Relaxed surfaces of CoSn4 (Ccce)

Miller indices refer to the conventional cell with roughly a = 6.2 Å, b = 11.8 Å, c = 6.2 Å. A slab's termination, or an adsorbate's site, needn't be the most stable one. Unless it was free, the lattice is the bulk crystal's, which may come from another functional.

A (010) slab (4 Co and 16 Sn atoms), relaxed in RPBE:
20
Lattice="6.3307 0 0 0 6.3252 0 0 0 23.0397" pbc="T T F"
Sn 5.126 0.384 7.161
Sn 1.205 2.779 7.161
Sn 4.37 3.546 7.161
Sn 1.96 5.941 7.161
Co 3.165 1.581 8.689
Co 0 4.744 8.689
Sn 1.133 0.458 10.021
Sn 5.198 2.704 10.021
Sn 2.033 3.621 10.021
Sn 4.298 5.867 10.021
Sn 2.033 0.458 13.018
Sn 4.298 2.704 13.018
Sn 1.133 3.621 13.018
Sn 5.198 5.867 13.018
Co 0 1.581 14.351
Co 3.165 4.744 14.351
Sn 4.37 0.384 15.879
Sn 1.96 2.779 15.879
Sn 5.126 3.546 15.879
Sn 1.205 5.941 15.879

A (010) slab with H added as an adsorbate (4 Co, 1 H and 16 Sn atoms), relaxed in RPBE with the first 10 atoms held:
21
Lattice="0 6.3252 0 -6.3307 0 0 0 0 23.0397" pbc="T T F"
Sn -1.205 0.384 5.911
Sn -5.126 2.779 5.911
Sn -1.96 3.546 5.911
Sn -4.37 5.941 5.911
Co -3.165 1.581 7.439
Co 0 4.744 7.439
Sn -5.198 0.458 8.771
Sn -1.133 2.704 8.771
Sn -4.298 3.621 8.771
Sn -2.033 5.867 8.771
Sn -4.292 0.443 11.773
Sn -2.072 2.676 11.763
Sn -5.217 3.616 11.773
Sn -1.134 5.823 11.764
Co -0.017 1.556 13.019
Co -3.181 4.72 13.165
Sn -2.021 0.516 14.555
Sn -4.352 2.625 14.598
Sn -1.062 3.579 14.559
Sn -5.277 5.89 14.593
H -3.176 4.728 14.67

A (010) slab with H added as an adsorbate (4 Co, 1 H and 16 Sn atoms), relaxed in RPBE with the first 10 atoms held:
21
Lattice="0 6.3252 0 -6.3307 0 0 0 0 23.0397" pbc="T T F"
Sn -1.205 0.384 5.911
Sn -5.126 2.779 5.911
Sn -1.96 3.546 5.911
Sn -4.37 5.941 5.911
Co -3.165 1.581 7.439
Co 0 4.744 7.439
Sn -5.198 0.458 8.771
Sn -1.133 2.704 8.771
Sn -4.298 3.621 8.771
Sn -2.033 5.867 8.771
Sn -4.307 0.456 11.742
Sn -5.186 3.6 11.736
Sn -1.139 5.881 11.736
Sn -2.048 2.707 11.754
Co -6.289 1.573 13.18
Co -3.181 4.799 13.182
Sn -1.071 3.689 14.468
Sn -1.975 0.479 14.553
Sn -4.302 2.8 14.582
Sn -5.183 5.904 14.638
H -4.827 6.293 16.325

A (010) slab with CH3 added as an adsorbate (1 C, 4 Co, 3 H and 16 Sn atoms), relaxed in RPBE with the first 10 atoms held:
24
Lattice="0 6.3252 0 -6.3307 0 0 0 0 23.0397" pbc="T T F"
Sn -1.205 0.384 5.911
Sn -5.126 2.779 5.911
Sn -1.96 3.546 5.911
Sn -4.37 5.941 5.911
Co -3.165 1.581 7.439
Co 0 4.744 7.439
Sn -5.198 0.458 8.771
Sn -1.133 2.704 8.771
Sn -4.298 3.621 8.771
Sn -2.033 5.867 8.771
Sn -5.19 3.589 11.732
Sn -1.135 5.861 11.732
Sn -4.274 0.437 11.753
Sn -2.013 2.688 11.753
Co -0.033 1.571 13.185
Co -3.14 4.666 13.177
Sn -5.269 5.757 14.449
Sn -4.349 2.649 14.534
Sn -2.034 0.33 14.559
Sn -1.176 3.529 14.692
C -1.389 3.322 16.916
H -1.423 2.265 17.204
H -2.305 3.832 17.237
H -0.512 3.806 17.362

A (010) slab (4 Co and 16 Sn atoms), relaxed in RPBE with the first 10 atoms held:
20
Lattice="0 6.3252 0 -6.3307 0 0 0 0 23.0397" pbc="T T F"
Sn -1.205 0.384 5.911
Sn -5.126 2.779 5.911
Sn -1.96 3.546 5.911
Sn -4.37 5.941 5.911
Co -3.165 1.581 7.439
Co 0 4.744 7.439
Sn -5.198 0.458 8.771
Sn -1.133 2.704 8.771
Sn -4.298 3.621 8.771
Sn -2.033 5.867 8.771
Sn -4.293 0.487 11.753
Sn -2.052 2.718 11.759
Sn -5.216 3.647 11.751
Sn -1.126 5.879 11.757
Co -0.001 1.606 13.098
Co -3.175 4.774 13.098
Sn -1.983 0.429 14.588
Sn -4.356 2.785 14.585
Sn -1.199 3.588 14.593
Sn -5.157 5.941 14.582

A (010) slab with N added as an adsorbate (4 Co, 1 N and 16 Sn atoms), relaxed in RPBE with the first 10 atoms held:
21
Lattice="0 6.3252 0 -6.3307 0 0 0 0 23.0397" pbc="T T F"
Sn -1.206 0.383 5.911
Sn -5.125 2.779 5.911
Sn -1.96 3.546 5.911
Sn -4.371 5.942 5.911
Co -3.165 1.581 7.439
Co 0 4.744 7.439
Sn -5.198 0.458 8.771
Sn -1.133 2.704 8.771
Sn -4.298 3.621 8.771
Sn -2.033 5.867 8.771
Sn -1.496 3.156 11.739
Sn -1.478 6.304 11.692
Sn -4.67 0.078 11.79
Sn -4.695 3.114 11.865
Co -3.084 4.778 13.087
Co -0.037 1.561 13.297
N -6.239 0.334 14.721
Sn -5.077 4.736 14.72
Sn -2.169 0.254 14.791
Sn -1.79 3.256 14.809
Sn -5.719 1.986 16.101

A (010) slab with N added as an adsorbate (4 Co, 1 N and 16 Sn atoms), relaxed in RPBE with the first 10 atoms held:
21
Lattice="0 6.3252 0 -6.3307 0 0 0 0 23.0397" pbc="T T F"
Sn -1.206 0.383 5.911
Sn -5.125 2.779 5.911
Sn -1.96 3.546 5.911
Sn -4.371 5.942 5.911
Co -3.165 1.581 7.439
Co 0 4.744 7.439
Sn -5.198 0.458 8.771
Sn -1.133 2.704 8.771
Sn -4.298 3.621 8.771
Sn -2.033 5.867 8.771
Sn -4.347 0.469 11.716
Sn -2.027 2.773 11.71
Sn -5.16 3.601 11.785
Sn -1.165 5.918 11.767
Co -0.089 1.604 13.292
Co -3.177 4.852 13.293
Sn -2.137 0.567 14.577
Sn -1.268 3.628 14.603
Sn -5.201 6.024 14.615
Sn -4.469 2.897 14.688
N -5.884 4.305 15.652

A (010) slab with N added as an adsorbate (4 Co, 1 N and 16 Sn atoms), relaxed in RPBE with the first 10 atoms held:
21
Lattice="0 6.3252 0 -6.3307 0 0 0 0 23.0397" pbc="T T F"
Sn -1.206 0.383 5.911
Sn -5.125 2.779 5.911
Sn -1.96 3.546 5.911
Sn -4.371 5.942 5.911
Co -3.165 1.581 7.439
Co 0 4.744 7.439
Sn -5.198 0.458 8.771
Sn -1.133 2.704 8.771
Sn -4.298 3.621 8.771
Sn -2.033 5.867 8.771
Sn -4.279 0.449 11.77
Sn -2.052 2.714 11.77
Sn -5.19 3.634 11.782
Sn -1.141 5.854 11.782
Co 0 1.581 13.054
Co -3.165 4.744 13.158
Sn -2.149 0.46 14.705
Sn -4.181 2.702 14.705
Sn -1.118 3.728 14.7
Sn -5.213 5.76 14.7
N 0 1.581 14.852

A (010) slab with CO added as an adsorbate (1 C, 4 Co, 1 O and 16 Sn atoms), relaxed in RPBE with the first 10 atoms held:
22
Lattice="0 6.3252 0 -6.3307 0 0 0 0 23.0397" pbc="T T F"
Sn -1.206 0.383 5.911
Sn -5.125 2.779 5.911
Sn -1.96 3.546 5.911
Sn -4.371 5.942 5.911
Co -3.165 1.581 7.439
Co 0 4.744 7.439
Sn -5.198 0.458 8.771
Sn -1.133 2.704 8.771
Sn -4.298 3.621 8.771
Sn -2.033 5.867 8.771
Sn -1.591 3.168 11.715
Sn -4.738 6.323 11.715
Sn -4.739 3.179 11.811
Sn -1.59 6.313 11.809
Co -6.329 1.582 13.104
Co -3.166 4.746 13.211
Sn -4.793 0.044 14.782
Sn -1.536 3.12 14.782
Sn -4.732 3.176 14.966
Sn -1.596 6.313 14.962
C -3.411 6.186 19.358
O -3.596 0.795 19.984

A (010) slab with CO added as an adsorbate (1 C, 4 Co, 1 O and 16 Sn atoms), relaxed in RPBE with the first 10 atoms held:
22
Lattice="0 6.3252 0 -6.3307 0 0 0 0 23.0397" pbc="T T F"
Sn -1.206 0.383 5.911
Sn -5.125 2.779 5.911
Sn -1.96 3.546 5.911
Sn -4.371 5.942 5.911
Co -3.165 1.581 7.439
Co 0 4.744 7.439
Sn -5.198 0.458 8.771
Sn -1.133 2.704 8.771
Sn -4.298 3.621 8.771
Sn -2.033 5.867 8.771
Sn -1.413 2.981 11.739
Sn -4.662 3.145 11.794
Sn -1.566 6.225 11.797
Sn -4.854 0.098 12.947
Co -2.997 4.566 13.167
Sn -1.125 2.686 14.74
Sn -4.042 2.783 14.96
Sn -1.208 5.602 14.96
Co -5.713 0.953 15.448
Sn -3.938 5.512 15.961
C -5.98 1.22 17.162
O -6.147 1.383 18.305

A (010) slab (4 Co and 16 Sn atoms), relaxed in RPBE with the first 10 atoms held:
20
Lattice="0 6.3252 0 -6.3307 0 0 0 0 23.0397" pbc="T T F"
Sn -1.206 0.383 5.911
Sn -5.125 2.779 5.911
Sn -1.96 3.546 5.911
Sn -4.371 5.942 5.911
Co -3.165 1.581 7.439
Co 0 4.744 7.439
Sn -5.198 0.458 8.771
Sn -1.133 2.704 8.771
Sn -4.298 3.621 8.771
Sn -2.033 5.867 8.771
Sn -1.591 3.168 11.715
Sn -4.738 6.323 11.715
Sn -4.739 3.179 11.811
Sn -1.59 6.313 11.809
Co -6.329 1.582 13.104
Co -3.166 4.746 13.211
Sn -4.793 0.044 14.782
Sn -1.536 3.12 14.782
Sn -4.732 3.176 14.966
Sn -1.596 6.313 14.962

A (010) slab with CO2H added as an adsorbate (1 C, 4 Co, 1 H, 2 O and 16 Sn atoms), relaxed in RPBE with the first 10 atoms held:
24
Lattice="0 6.3252 0 -6.3307 0 0 0 0 23.0397" pbc="T T F"
Sn -1.206 0.383 5.911
Sn -5.125 2.779 5.911
Sn -1.96 3.546 5.911
Sn -4.371 5.942 5.911
Co -3.165 1.581 7.439
Co 0 4.744 7.439
Sn -5.198 0.458 8.771
Sn -1.133 2.704 8.771
Sn -4.298 3.621 8.771
Sn -2.033 5.867 8.771
Sn -2.028 2.682 11.743
Sn -5.199 3.59 11.732
Sn -1.144 5.858 11.738
Sn -4.285 0.436 11.756
Co -0.037 1.565 13.193
Co -3.152 4.672 13.199
Sn -4.34 2.648 14.532
Sn -5.267 5.766 14.471
Sn -2.041 0.353 14.571
Sn -1.155 3.555 14.638
C -1.538 3.361 16.916
O -0.662 2.486 17.509
O -2.352 4.007 17.545
H -0.847 2.508 18.475

A (010) slab with O added as an adsorbate (4 Co, 1 O and 16 Sn atoms), relaxed in RPBE with the first 10 atoms held:
21
Lattice="0 6.3252 0 -6.3307 0 0 0 0 23.0397" pbc="T T F"
Sn -1.206 0.383 5.911
Sn -5.125 2.779 5.911
Sn -1.96 3.546 5.911
Sn -4.371 5.942 5.911
Co -3.165 1.581 7.439
Co 0 4.744 7.439
Sn -5.198 0.458 8.771
Sn -1.133 2.704 8.771
Sn -4.298 3.621 8.771
Sn -2.033 5.867 8.771
Sn -4.371 0.422 11.709
Sn -2.041 2.735 11.68
Sn -5.196 3.595 11.77
Sn -1.203 5.905 11.831
Co -0.072 1.562 13.197
Co -3.172 4.777 13.224
Sn -4.427 2.789 14.619
Sn -1.301 3.437 14.601
Sn -5.063 6.003 14.662
Sn -1.922 0.31 14.871
O -5.847 4.176 15.588

A (010) slab with OH added as an adsorbate (4 Co, 1 H, 1 O and 16 Sn atoms), relaxed in RPBE with the first 10 atoms held:
22
Lattice="0 6.3252 0 -6.3307 0 0 0 0 23.0397" pbc="T T F"
Sn -1.206 0.383 5.911
Sn -5.125 2.779 5.911
Sn -1.96 3.546 5.911
Sn -4.371 5.942 5.911
Co -3.165 1.581 7.439
Co 0 4.744 7.439
Sn -5.198 0.458 8.771
Sn -1.133 2.704 8.771
Sn -4.298 3.621 8.771
Sn -2.033 5.867 8.771
Sn -4.265 0.452 11.749
Sn -2.01 2.695 11.743
Sn -5.167 3.608 11.744
Sn -1.113 5.875 11.729
Co -0.018 1.595 13.194
Co -3.114 4.686 13.201
Sn -2.04 0.416 14.536
Sn -5.209 5.827 14.479
Sn -4.3 2.681 14.557
Sn -1.093 3.634 14.608
O -1.608 3.374 16.594
H -0.919 2.874 17.065
